Relaxed crystal structures

W4Fe2Ge (I4/mmm), relaxed in r2SCAN:
{"group": "I4/mmm", "cell": {"a": 3.191, "c": 20.081}, "sites": [["W", "4e", 0, 0, 0.1462], ["W", "4e", 0, 0, 0.4258], ["Fe", "4e", 0, 0, 0.2812], ["Ge", "2a", 0, 0, 0]]}

W4Fe2Ge (Cmmm), relaxed in r2SCAN:
{"group": "Cmmm", "cell": {"a": 4.801, "b": 8.307, "c": 4.958}, "sites": [["W", "4k", 0, 0, 0.254], ["W", "4j", 0, 0.3304, 0.5], ["Fe", "4e", 0.25, 0.25, 0], ["Ge", "2b", 0.5, 0, 0]]}

W4Fe2Ge (I4/mmm), relaxed in r2SCAN:
{"group": "I4/mmm", "cell": {"a": 3.163, "c": 142.62}, "sites": [["Ge", "2a", 0, 0, 0], ["Fe", "4e", 0, 0, 0.4909], ["Fe", "4e", 0, 0, 0.0179], ["Ge", "4e", 0, 0, 0.4731], ["Fe", "4e", 0, 0, 0.0361], ["Fe", "4e", 0, 0, 0.4552], ["Ge", "4e", 0, 0, 0.0539], ["Fe", "4e", 0, 0, 0.4368], ["Fe", "4e", 0, 0, 0.0718], ["Ge", "4e", 0, 0, 0.4189], ["Fe", "4e", 0, 0, 0.0901], ["W", "4e", 0, 0, 0.111], ["W", "4e", 0, 0, 0.1332], ["W", "4e", 0, 0, 0.1555], ["W", "4e", 0, 0, 0.1777], ["W", "4e", 0, 0, 0.2], ["W", "4e", 0, 0, 0.2222], ["W", "4e", 0, 0, 0.2444], ["W", "4e", 0, 0, 0.2667], ["W", "4e", 0, 0, 0.2889], ["W", "4e", 0, 0, 0.3112], ["W", "4e", 0, 0, 0.3334], ["W", "4e", 0, 0, 0.3557], ["W", "4e", 0, 0, 0.3779], ["W", "4e", 0, 0, 0.3998]]}

W4Fe2Ge (Pnma), relaxed in r2SCAN:
{"group": "Pbnm", "cell": {"a": 9.309, "b": 17.364, "c": 4.927}, "sites": [["Fe", "4c", 0.0726, 0.113, 0.25], ["Ge", "4c", 0.135, 0.252, 0.25], ["Fe", "4c", 0.3308, 0.1569, 0.25], ["W", "4c", 0.6021, 0.1785, 0.25], ["W", "4c", 0.6667, 0.3264, 0.25], ["W", "4c", 0.4781, 0.4529, 0.25], ["W", "4c", 0.1994, 0.4051, 0.25], ["Ge", "4c", 0.8215, 0.075, 0.25], ["W", "4c", 0.9362, 0.365, 0.25], ["W", "4c", 0.524, 0.0333, 0.25], ["Fe", "8d", 0.2476, 0.5393, 1.0023], ["W", "8d", 0.3872, 0.2899, 0.0016]]}

W4Fe2Ge (Cmmm), relaxed in r2SCAN:
{"group": "Cmmm", "cell": {"a": 88.515, "b": 4.366, "c": 3.197}, "sites": [["Fe", "2a", 0, 0, 0], ["Fe", "2c", 0.5, 0, 0.5], ["Ge", "4g", 0.4796, 0, 0], ["Ge", "4g", 0.0446, 0, 0], ["Fe", "4g", 0.4359, 0, 0], ["Ge", "4g", 0.0863, 0, 0], ["W", "4g", 0.3903, 0, 0], ["W", "4g", 0.1352, 0, 0], ["W", "4g", 0.3394, 0, 0], ["W", "4g", 0.1862, 0, 0], ["W", "4g", 0.2883, 0, 0], ["W", "4g", 0.2372, 0, 0], ["Fe", "4h", 0.0228, 0, 0.5], ["Fe", "4h", 0.458, 0, 0.5], ["Fe", "4h", 0.0652, 0, 0.5], ["Fe", "4h", 0.4141, 0, 0.5], ["W", "4h", 0.11, 0, 0.5], ["W", "4h", 0.3647, 0, 0.5], ["W", "4h", 0.1607, 0, 0.5], ["W", "4h", 0.3137, 0, 0.5], ["W", "4h", 0.2118, 0, 0.5], ["W", "4h", 0.2627, 0, 0.5]]}

W4Fe2Ge (I4/mmm), relaxed in r2SCAN:
{"group": "I4/mmm", "cell": {"a": 3.162, "c": 183.465}, "sites": [["Ge", "2a", 0, 0, 0], ["Fe", "4e", 0, 0, 0.4929], ["Fe", "4e", 0, 0, 0.0139], ["Ge", "4e", 0, 0, 0.479], ["Fe", "4e", 0, 0, 0.0281], ["Fe", "4e", 0, 0, 0.4651], ["Ge", "4e", 0, 0, 0.0419], ["Fe", "4e", 0, 0, 0.4509], ["Fe", "4e", 0, 0, 0.0558], ["Ge", "4e", 0, 0, 0.437], ["Fe", "4e", 0, 0, 0.0702], ["Fe", "4e", 0, 0, 0.4232], ["Ge", "4e", 0, 0, 0.0841], ["Fe", "4e", 0, 0, 0.4089], ["W", "4e", 0, 0, 0.0989], ["W", "4e", 0, 0, 0.1159], ["W", "4e", 0, 0, 0.1332], ["W", "4e", 0, 0, 0.1505], ["W", "4e", 0, 0, 0.1678], ["W", "4e", 0, 0, 0.1851], ["W", "4e", 0, 0, 0.2024], ["W", "4e", 0, 0, 0.2197], ["W", "4e", 0, 0, 0.237], ["W", "4e", 0, 0, 0.2543], ["W", "4e", 0, 0, 0.2716], ["W", "4e", 0, 0, 0.2889], ["W", "4e", 0, 0, 0.3062], ["W", "4e", 0, 0, 0.3235], ["W", "4e", 0, 0, 0.3408], ["W", "4e", 0, 0, 0.3581], ["W", "4e", 0, 0, 0.3754], ["W", "4e", 0, 0, 0.3927]]}

W4Fe2Ge (I4/mmm), no spin, relaxed in r2SCAN:
{"group": "I4/mmm", "cell": {"a": 3.137, "c": 180.142}, "sites": [["Ge", "2a", 0, 0, 0], ["Fe", "4e", 0, 0, 0.4935], ["Fe", "4e", 0, 0, 0.0135], ["Ge", "4e", 0, 0, 0.48], ["Fe", "4e", 0, 0, 0.0265], ["Fe", "4e", 0, 0, 0.4665], ["Ge", "4e", 0, 0, 0.04], ["Fe", "4e", 0, 0, 0.4534], ["Fe", "4e", 0, 0, 0.0534], ["Ge", "4e", 0, 0, 0.4399], ["Fe", "4e", 0, 0, 0.0664], ["Fe", "4e", 0, 0, 0.4262], ["Ge", "4e", 0, 0, 0.08], ["Fe", "4e", 0, 0, 0.4123], ["W", "4e", 0, 0, 0.095], ["W", "4e", 0, 0, 0.1127], ["W", "4e", 0, 0, 0.1304], ["W", "4e", 0, 0, 0.1481], ["W", "4e", 0, 0, 0.1659], ["W", "4e", 0, 0, 0.1836], ["W", "4e", 0, 0, 0.2013], ["W", "4e", 0, 0, 0.219], ["W", "4e", 0, 0, 0.2367], ["W", "4e", 0, 0, 0.2544], ["W", "4e", 0, 0, 0.2721], ["W", "4e", 0, 0, 0.2899], ["W", "4e", 0, 0, 0.3076], ["W", "4e", 0, 0, 0.3253], ["W", "4e", 0, 0, 0.343], ["W", "4e", 0, 0, 0.3607], ["W", "4e", 0, 0, 0.3784], ["W", "4e", 0, 0, 0.3961]]}

W4Fe2Ge (P4/nmm), relaxed in r2SCAN:
{"group": "P4/nmm", "origin": 2, "cell": {"a": 3.164, "c": 61.102}, "sites": [["W", "2c", 0.25, 0.25, 0.013], ["W", "2c", 0.25, 0.25, 0.0648], ["W", "2c", 0.25, 0.25, 0.1168], ["W", "2c", 0.25, 0.25, 0.1687], ["W", "2c", 0.25, 0.25, 0.2207], ["W", "2c", 0.25, 0.25, 0.2726], ["W", "2c", 0.25, 0.25, 0.7022], ["W", "2c", 0.25, 0.25, 0.7533], ["W", "2c", 0.25, 0.25, 0.8052], ["W", "2c", 0.25, 0.25, 0.8572], ["W", "2c", 0.25, 0.25, 0.9091], ["W", "2c", 0.25, 0.25, 0.961], ["Fe", "2c", 0.25, 0.25, 0.3212], ["Fe", "2c", 0.25, 0.25, 0.364], ["Fe", "2c", 0.25, 0.25, 0.4473], ["Fe", "2c", 0.25, 0.25, 0.4897], ["Fe", "2c", 0.25, 0.25, 0.573], ["Fe", "2c", 0.25, 0.25, 0.616], ["Ge", "2c", 0.25, 0.25, 0.4057], ["Ge", "2c", 0.25, 0.25, 0.5313], ["Ge", "2c", 0.25, 0.25, 0.6578]]}
